Relaxed structures from a DFT study of atomic F adsorbed on W(110), with half a layer of O in threefold hollows (2×1)

They can include metastable forms and reference structures, such as a clean host or a free molecule. Learned potentials proposed many of the starting structures, and made any amorphous part.

A slab (FO8W64), relaxed in r2SCAN+rVV10 with the first 32 atoms held:
73
Lattice="10.9511 0 0 -3.6504 10.3248 0 0 0 25" pbc="T T F"
W 0.913 1.291 5
W 3.65 1.291 5
W 6.388 1.291 5
W 9.126 1.291 5
W 0 3.872 5
W 2.738 3.872 5
W 5.476 3.872 5
W 8.213 3.872 5
W -0.913 6.453 5
W 1.825 6.453 5
W 4.563 6.453 5
W 7.301 6.453 5
W -1.825 9.034 5
W 0.913 9.034 5
W 3.65 9.034 5
W 6.388 9.034 5
W 0 0 7.235
W 2.738 0 7.235
W 5.476 0 7.235
W 8.213 0 7.235
W -0.913 2.581 7.235
W 1.825 2.581 7.235
W 4.563 2.581 7.235
W 7.301 2.581 7.235
W -1.825 5.162 7.235
W 0.913 5.162 7.235
W 3.65 5.162 7.235
W 6.388 5.162 7.235
W -2.738 7.744 7.235
W 0 7.744 7.235
W 2.738 7.744 7.235
W 5.476 7.744 7.235
W 0.903 1.295 9.496
W 3.635 1.301 9.458
W 6.381 1.3 9.498
W 9.105 1.298 9.458
W -0.015 3.872 9.489
W 2.717 3.883 9.467
W 5.46 3.891 9.501
W 8.196 3.883 9.458
W -0.915 6.458 9.498
W 1.813 6.458 9.478
W 4.555 6.461 9.512
W 7.284 6.464 9.459
W -1.834 9.043 9.498
W 0.892 9.045 9.453
W 3.64 9.045 9.499
W 6.371 9.049 9.461
W 9.946 2.677 11.65
W 2.642 7.882 11.643
W 5.384 0.074 11.663
W 10.854 0.085 11.664
W 1.827 2.542 11.703
W 7.315 2.563 11.713
W 4.459 2.677 11.659
W 0.918 5.143 11.732
W 6.396 5.148 11.714
W 3.562 5.18 11.726
W 9.041 5.254 11.659
W 0.009 7.728 11.713
W 5.491 7.715 11.715
W 8.114 7.821 11.659
W -0.887 10.301 11.715
W 4.586 10.312 11.717
O -1.409 8.657 12.848
O 1.335 0.898 12.85
O 6.804 0.914 12.852
O 0.432 3.452 12.862
O 5.906 3.491 12.857
O -0.492 6.091 12.863
O 5.01 6.086 12.876
O 4.081 8.662 12.852
F 2.325 5.531 13.362

A slab (FO8W64), relaxed in rev-vdW-DF2 with the first 32 atoms held:
73
Lattice="10.9873 0 0 -3.6624 10.3589 0 0 0 25.0825" pbc="T T F"
W 0.916 1.295 5.017
W 3.662 1.295 5.017
W 6.409 1.295 5.017
W 9.156 1.295 5.017
W 0 3.885 5.017
W 2.747 3.885 5.017
W 5.494 3.885 5.017
W 8.24 3.885 5.017
W -0.916 6.474 5.017
W 1.831 6.474 5.017
W 4.578 6.474 5.017
W 7.325 6.474 5.017
W -1.831 9.064 5.017
W 0.916 9.064 5.017
W 3.662 9.064 5.017
W 6.409 9.064 5.017
W 0 0 7.259
W 2.747 0 7.259
W 5.494 0 7.259
W 8.24 0 7.259
W -0.916 2.59 7.259
W 1.831 2.59 7.259
W 4.578 2.59 7.259
W 7.325 2.59 7.259
W -1.831 5.179 7.259
W 0.916 5.179 7.259
W 3.662 5.179 7.259
W 6.409 5.179 7.259
W -2.747 7.77 7.259
W 0 7.77 7.259
W 2.747 7.77 7.259
W 5.494 7.77 7.259
W 0.905 1.3 9.525
W 3.646 1.307 9.486
W 6.4 1.305 9.526
W 9.134 1.304 9.485
W -0.015 3.886 9.518
W 2.725 3.898 9.495
W 5.475 3.905 9.531
W 8.222 3.898 9.486
W -0.918 6.479 9.528
W 1.819 6.481 9.506
W 4.569 6.483 9.539
W 7.308 6.487 9.487
W -1.841 9.073 9.527
W 0.894 9.076 9.481
W 3.652 9.075 9.526
W 6.392 9.08 9.489
W 5.397 0.082 11.7
W 10.885 0.091 11.701
W 1.827 2.555 11.734
W 7.334 2.575 11.743
W 4.471 2.693 11.698
W 9.972 2.689 11.687
W 6.413 5.169 11.744
W 9.065 5.277 11.695
W 5.504 7.746 11.745
W 0.004 7.757 11.743
W 2.647 7.915 11.678
W 8.137 7.854 11.696
W -0.896 10.339 11.746
W 4.595 10.351 11.747
W 0.915 5.165 11.766
W 3.573 5.203 11.76
O 1.34 0.906 12.894
O 6.828 0.921 12.896
O 0.428 3.469 12.903
O 5.93 3.507 12.902
O -0.497 6.114 12.905
O 5.031 6.111 12.917
O -1.411 8.69 12.892
O 4.097 8.695 12.894
F 2.333 5.537 13.412

A slab (FO8W64), relaxed in vdW-DF2 with the first 32 atoms held:
73
Lattice="11.2424 0 0 -3.7475 10.5994 0 0 0 25.665" pbc="T T F"
W 0.937 1.325 5.133
W 3.747 1.325 5.133
W 6.558 1.325 5.133
W 9.369 1.325 5.133
W 0 3.975 5.133
W 2.811 3.975 5.133
W 5.622 3.975 5.133
W 8.431 3.975 5.133
W -0.937 6.625 5.133
W 1.873 6.625 5.133
W 4.684 6.625 5.133
W 7.495 6.625 5.133
W -1.874 9.274 5.133
W 0.937 9.274 5.133
W 3.747 9.274 5.133
W 6.558 9.274 5.133
W 0 0 7.428
W 2.811 0 7.428
W 5.622 0 7.428
W 8.431 0 7.428
W -0.937 2.65 7.428
W 1.873 2.65 7.428
W 4.684 2.65 7.428
W 7.495 2.65 7.428
W -1.874 5.299 7.428
W 0.937 5.299 7.428
W 3.747 5.299 7.428
W 6.558 5.299 7.428
W -2.811 7.95 7.428
W 0 7.95 7.428
W 2.811 7.95 7.428
W 5.622 7.95 7.428
W 0.929 1.33 9.749
W 3.732 1.338 9.71
W 9.347 1.333 9.706
W -0.013 3.976 9.743
W 2.789 3.988 9.717
W 8.413 3.988 9.707
W 1.864 6.631 9.731
W 7.479 6.637 9.708
W 0.914 9.286 9.7
W 6.541 9.291 9.71
W 6.551 1.335 9.75
W 5.603 3.997 9.756
W -0.936 6.628 9.753
W 4.679 6.633 9.767
W -1.881 9.284 9.752
W 3.738 9.287 9.75
W 2.697 8.111 11.95
W 5.515 0.076 11.973
W 11.129 0.092 11.974
W 1.884 2.603 12.011
W 7.522 2.624 12.02
W 4.562 2.763 11.97
W 10.192 2.751 11.957
W 0.952 5.275 12.041
W 3.651 5.31 12.041
W 6.584 5.28 12.021
W 9.266 5.397 11.968
W 0.022 7.927 12.02
W 5.651 7.915 12.022
W 8.315 8.035 11.969
W -0.897 10.57 12.025
W 4.723 10.583 12.026
O 1.375 0.914 13.173
O 6.986 0.929 13.174
O 0.434 3.531 13.18
O 6.078 3.575 13.181
O -0.508 6.244 13.182
O 5.159 6.244 13.196
O -1.44 8.88 13.17
O 4.199 8.884 13.173
F 2.408 5.643 13.741

A slab (FO8W64), relaxed in RPBE with the first 32 atoms held:
73
Lattice="11.0749 0 0 -3.6916 10.4415 0 0 0 25.2825" pbc="T T F"
W 0.923 1.306 5.056
W 3.691 1.306 5.056
W 6.46 1.306 5.056
W 9.229 1.306 5.056
W 0 3.916 5.056
W 2.769 3.916 5.056
W 5.538 3.916 5.056
W 8.306 3.916 5.056
W -0.923 6.526 5.056
W 1.846 6.526 5.056
W 4.615 6.526 5.056
W 7.383 6.526 5.056
W -1.846 9.136 5.056
W 0.923 9.136 5.056
W 3.691 9.136 5.056
W 6.46 9.136 5.056
W 0 0 7.317
W 2.769 0 7.317
W 5.538 0 7.317
W 8.306 0 7.317
W -0.923 2.61 7.317
W 1.846 2.61 7.317
W 4.615 2.61 7.317
W 7.384 2.61 7.317
W -1.846 5.22 7.317
W 0.923 5.22 7.317
W 3.691 5.22 7.317
W 6.46 5.22 7.317
W -2.769 7.831 7.317
W 0 7.831 7.317
W 2.769 7.831 7.317
W 5.538 7.831 7.317
W 0.913 1.31 9.601
W 3.675 1.317 9.564
W 6.451 1.316 9.603
W 9.207 1.315 9.562
W -0.014 3.917 9.597
W 2.747 3.929 9.576
W 5.519 3.937 9.608
W 8.287 3.928 9.563
W -0.924 6.53 9.605
W 1.835 6.531 9.587
W 4.607 6.535 9.618
W 7.366 6.539 9.565
W -1.855 9.145 9.604
W 0.901 9.148 9.558
W 3.682 9.148 9.602
W 6.443 9.153 9.566
W 5.443 0.081 11.789
W 10.974 0.09 11.788
W 1.841 2.567 11.829
W 7.393 2.592 11.837
W 4.507 2.713 11.784
W 10.053 2.709 11.775
W 6.465 5.207 11.838
W 9.139 5.317 11.784
W 0.007 7.812 11.838
W 5.55 7.805 11.839
W 8.205 7.915 11.784
W 2.672 7.981 11.765
W -0.902 10.415 11.839
W 4.633 10.431 11.841
W 0.925 5.199 11.867
W 3.6 5.242 11.863
O 1.357 0.901 12.999
O 6.888 0.92 13.001
O 0.432 3.48 13.008
O 5.984 3.526 13.006
O -0.499 6.152 13.011
O 5.084 6.157 13.025
O -1.413 8.749 12.997
O 4.137 8.758 12.999
F 2.369 5.53 13.549
